Relaxed structures: I4/mmm Rb2HgO2(001) on P42/mnm SnO2(110)

5 cells of Rb2HgO2(001) on 4 of SnO2(110), with [120] along [1-12]; the film is strained by +4.0% and −0.8% in the plane and −0.6% along its normal. The learned potential PET-MAD placed the film on the substrate, for up to three pairs of terminations. DFT then relaxed up to 6 Å on each side of the interface, with the rest of the substrate held and the rest of the film rigid, and the same atoms of each slab alone.

The interface (15 Hg, 126 O, 30 Rb and 48 Sn atoms), relaxed in r2SCAN+rVV10:
219
Lattice="6.4097 6.7203 0 -6.4097 6.7203 0 0 0 56" pbc="T T F"
O -0.001 0 7.491
O -3.206 6.721 7.491
O -0.001 6.721 7.491
O 3.204 6.721 7.491
O -1.602 2.111 8.664
O 1.602 2.111 8.664
O -1.603 4.6 8.661
O 1.602 4.6 8.661
Sn -4.808 6.716 8.656
Sn -1.603 6.716 8.656
Sn 1.602 6.716 8.656
Sn 4.807 6.716 8.656
O -1.602 8.831 8.664
O 1.602 8.831 8.664
O -1.603 11.32 8.661
O 1.602 11.32 8.661
Sn -0.001 3.356 8.927
Sn -3.206 10.076 8.927
Sn -0.001 10.076 8.927
Sn 3.204 10.076 8.927
O -3.203 6.716 10.104
O 0.001 6.716 10.104
O 3.206 6.716 10.104
O 0.001 13.437 10.104
O -0.001 3.359 10.919
O 3.204 3.359 10.919
O 0 10.08 10.919
O 3.204 10.08 10.919
Sn -1.603 3.358 12.239
Sn 1.602 3.358 12.239
O -4.807 5.403 12.198
O -1.602 5.403 12.198
O 1.602 5.403 12.198
O 4.807 5.403 12.198
Sn -3.205 6.718 12.15
Sn 0 6.718 12.15
Sn 3.205 6.718 12.15
O -4.807 8.033 12.197
O -1.602 8.033 12.197
O 1.602 8.033 12.197
O 4.807 8.033 12.197
Sn -1.603 10.078 12.239
Sn 1.602 10.078 12.239
Sn 0 13.438 12.15
O -3.205 3.36 13.496
O 0 3.36 13.496
O 3.205 3.36 13.496
O 0 10.08 13.496
O 0 0 14.244
O -3.205 6.72 14.244
O 0 6.72 14.244
O 3.205 6.72 14.244
O -1.602 2.054 15.55
O 1.602 2.054 15.55
Sn -3.205 3.36 15.55
Sn 0 3.36 15.55
Sn 3.205 3.36 15.55
O -1.602 4.666 15.55
O 1.602 4.666 15.55
Sn -4.807 6.72 15.55
Sn -1.602 6.72 15.55
Sn 1.602 6.72 15.55
Sn 4.807 6.72 15.55
O -1.602 8.774 15.55
O 1.602 8.774 15.55
Sn 0 10.08 15.55
O -1.602 11.386 15.55
O 1.602 11.386 15.55
O 0 0 16.856
O -3.205 6.72 16.856
O 0 6.72 16.856
O 3.205 6.72 16.856
O -3.205 3.36 17.604
O 0 3.36 17.604
O 3.205 3.36 17.604
O 0 10.08 17.604
Sn 0 0 18.91
Sn -1.602 3.36 18.91
Sn 1.602 3.36 18.91
O -4.807 5.414 18.91
O -1.602 5.414 18.91
O 1.602 5.414 18.91
O 4.807 5.414 18.91
Sn -3.205 6.72 18.91
Sn 0 6.72 18.91
Sn 3.205 6.72 18.91
O -4.807 8.026 18.91
O -1.602 8.026 18.91
O 1.602 8.026 18.91
O 4.807 8.026 18.91
Sn -1.602 10.08 18.91
Sn 1.602 10.08 18.91
O -3.205 3.36 20.216
O 0 3.36 20.216
O 3.205 3.36 20.216
O 0 10.08 20.216
O 0 0 20.964
O -3.205 6.72 20.964
O 0 6.72 20.964
O 3.205 6.72 20.964
Sn -4.81 6.721 22.228
Sn -1.605 6.721 22.217
Sn 1.605 6.721 22.217
Sn 4.81 6.721 22.228
O -1.601 2.045 22.278
O 1.604 2.045 22.28
Sn -3.205 3.361 22.299
Sn 0.002 3.362 22.309
Sn 3.205 3.361 22.319
O -1.602 4.676 22.275
O 1.605 4.676 22.277
O -1.605 8.766 22.278
O 1.602 8.766 22.276
Sn -0.002 10.081 22.309
O -1.603 11.397 22.279
O 1.601 11.397 22.277
O 0 6.721 23.537
O 0 0.001 23.565
O -3.205 6.73 23.55
O 3.205 6.712 23.55
O -3.204 3.362 24.348
O 0.012 3.366 24.362
O 3.206 3.363 24.384
O -0.01 10.079 24.362
Sn -3.203 6.714 25.537
Sn 0.001 6.723 25.515
Sn 3.205 6.732 25.537
Sn 0.001 0.003 25.562
Sn -1.605 3.368 25.762
Sn 1.602 3.369 25.813
O -4.805 5.463 25.798
O -1.597 5.465 25.777
O 1.603 5.475 25.841
O -1.601 7.971 25.84
O 1.598 7.981 25.778
O 4.807 7.983 25.797
Sn -1.599 10.077 25.812
Sn 1.607 10.078 25.762
O 4.801 5.473 25.865
O -4.799 7.974 25.864
O -3.204 3.363 26.981
O -0.018 3.354 26.988
O 3.207 3.362 27.023
O 0.021 10.094 26.988
Rb 3.928 5.157 29.312
Rb -3.887 8.279 29.314
Rb -1.34 2.754 29.401
Rb 0.021 6.719 29.424
Rb 1.375 10.685 29.396
O -6.39 6.722 29.908
O -2.554 5.531 29.997
O 2.593 7.914 29.997
O 1.295 4.11 30.074
O -1.254 9.329 30.074
Hg -2.558 5.461 31.942
Hg -6.391 6.715 31.861
Hg 2.595 7.968 31.943
Hg 1.299 4.067 32.013
Hg -1.261 9.359 32.014
O -6.392 6.708 33.836
O -2.551 5.374 33.91
O 2.587 8.041 33.911
O 1.299 4.022 33.978
O -1.262 9.393 33.979
Rb -1.264 2.677 34.289
Rb 3.864 5.365 34.289
Rb 0.018 6.709 34.289
Rb -3.828 8.053 34.289
Rb 1.3 10.741 34.289
Rb 1.3 4.021 36.644
Rb -2.546 5.365 36.644
Rb -6.392 6.709 36.644
Rb 2.582 8.053 36.644
Rb -1.264 9.397 36.644
O -1.262 2.676 37.027
O 3.866 5.364 37.027
O 0.02 6.708 37.027
O -3.826 8.052 37.027
O 1.302 10.74 37.027
Hg -1.263 2.677 39.011
Hg 3.865 5.365 39.011
Hg 0.019 6.709 39.011
Hg -3.827 8.053 39.011
Hg 1.301 10.741 39.011
O -1.262 2.676 40.995
O 3.866 5.365 40.995
O 0.02 6.709 40.995
O -3.826 8.053 40.995
O 1.302 10.741 40.995
Rb 1.3 4.021 41.378
Rb -2.546 5.365 41.378
Rb -6.391 6.709 41.378
Rb 2.582 8.053 41.378
Rb -1.264 9.397 41.378
Rb -1.264 2.677 43.733
Rb 3.864 5.365 43.733
Rb 0.018 6.709 43.733
Rb -3.828 8.053 43.733
Rb 1.3 10.741 43.733
O 1.302 4.02 44.116
O -2.544 5.364 44.116
O -6.389 6.708 44.116
O 2.584 8.052 44.116
O -1.262 9.396 44.116
Hg 1.304 4.023 46.084
Hg -2.542 5.367 46.084
Hg -6.388 6.711 46.084
Hg 2.586 8.055 46.084
Hg -1.26 9.399 46.084
O 1.309 4.023 48.053
O -2.537 5.367 48.053
O -6.383 6.712 48.053
O 2.591 8.056 48.053
O -1.255 9.4 48.053
Rb -1.26 2.678 48.5
Rb 3.867 5.366 48.5
Rb 0.022 6.71 48.5
Rb -3.824 8.054 48.5
Rb 1.304 10.742 48.5

The strained slab of I4/mmm Rb2HgO2(001) alone (15 Hg, 30 O and 30 Rb atoms), relaxed in r2SCAN+rVV10:
75
Lattice="6.4097 6.7203 0 -6.4097 6.7203 0 0 0 33.6" pbc="T T F"
Rb -1.254 2.679 7.373
Rb 3.874 5.366 7.373
Rb 0.029 6.711 7.372
Rb -3.818 8.055 7.373
Rb 1.31 10.742 7.373
O 1.313 4.026 7.766
O -2.532 5.37 7.766
O -6.379 6.714 7.766
O 2.594 8.059 7.766
O -1.251 9.402 7.766
Hg 1.306 4.021 9.733
Hg -2.54 5.364 9.733
Hg -6.386 6.709 9.733
Hg 2.587 8.053 9.733
Hg -1.258 9.397 9.733
O 1.298 4.016 11.7
O -2.548 5.359 11.7
O -6.393 6.704 11.7
O 2.58 8.047 11.7
O -1.266 9.392 11.7
Rb -1.266 2.672 12.09
Rb 3.862 5.361 12.09
Rb 0.016 6.705 12.09
Rb -3.829 8.049 12.09
Rb 1.298 10.737 12.09
Rb 1.298 4.016 14.445
Rb -2.548 5.361 14.445
Rb -6.394 6.705 14.445
Rb 2.58 8.049 14.445
Rb -1.266 9.393 14.445
O -1.264 2.672 14.828
O 3.864 5.36 14.828
O 0.018 6.704 14.828
O -3.828 8.048 14.828
O 1.3 10.736 14.828
Hg -1.265 2.672 16.812
Hg 3.863 5.36 16.812
Hg 0.017 6.704 16.812
Hg -3.829 8.048 16.812
Hg 1.299 10.736 16.812
O -1.264 2.672 18.796
O 3.863 5.36 18.796
O 0.018 6.704 18.796
O -3.828 8.048 18.796
O 1.3 10.736 18.796
Rb 1.298 4.017 19.179
Rb -2.547 5.361 19.179
Rb -6.393 6.705 19.179
Rb 2.58 8.049 19.179
Rb -1.266 9.393 19.179
Rb -1.266 2.672 21.534
Rb 3.862 5.361 21.534
Rb 0.016 6.705 21.534
Rb -3.83 8.049 21.534
Rb 1.298 10.737 21.534
O 1.3 4.016 21.917
O -2.546 5.36 21.917
O -6.391 6.704 21.917
O 2.582 8.048 21.917
O -1.264 9.392 21.917
Hg 1.302 4.018 23.885
Hg -2.544 5.362 23.885
Hg -6.39 6.706 23.885
Hg 2.584 8.05 23.885
Hg -1.262 9.395 23.885
O 1.307 4.019 25.855
O -2.539 5.363 25.855
O -6.385 6.707 25.855
O 2.589 8.051 25.855
O -1.257 9.395 25.855
Rb -1.262 2.674 26.301
Rb 3.865 5.362 26.301
Rb 0.02 6.706 26.301
Rb -3.826 8.05 26.301
Rb 1.301 10.738 26.301
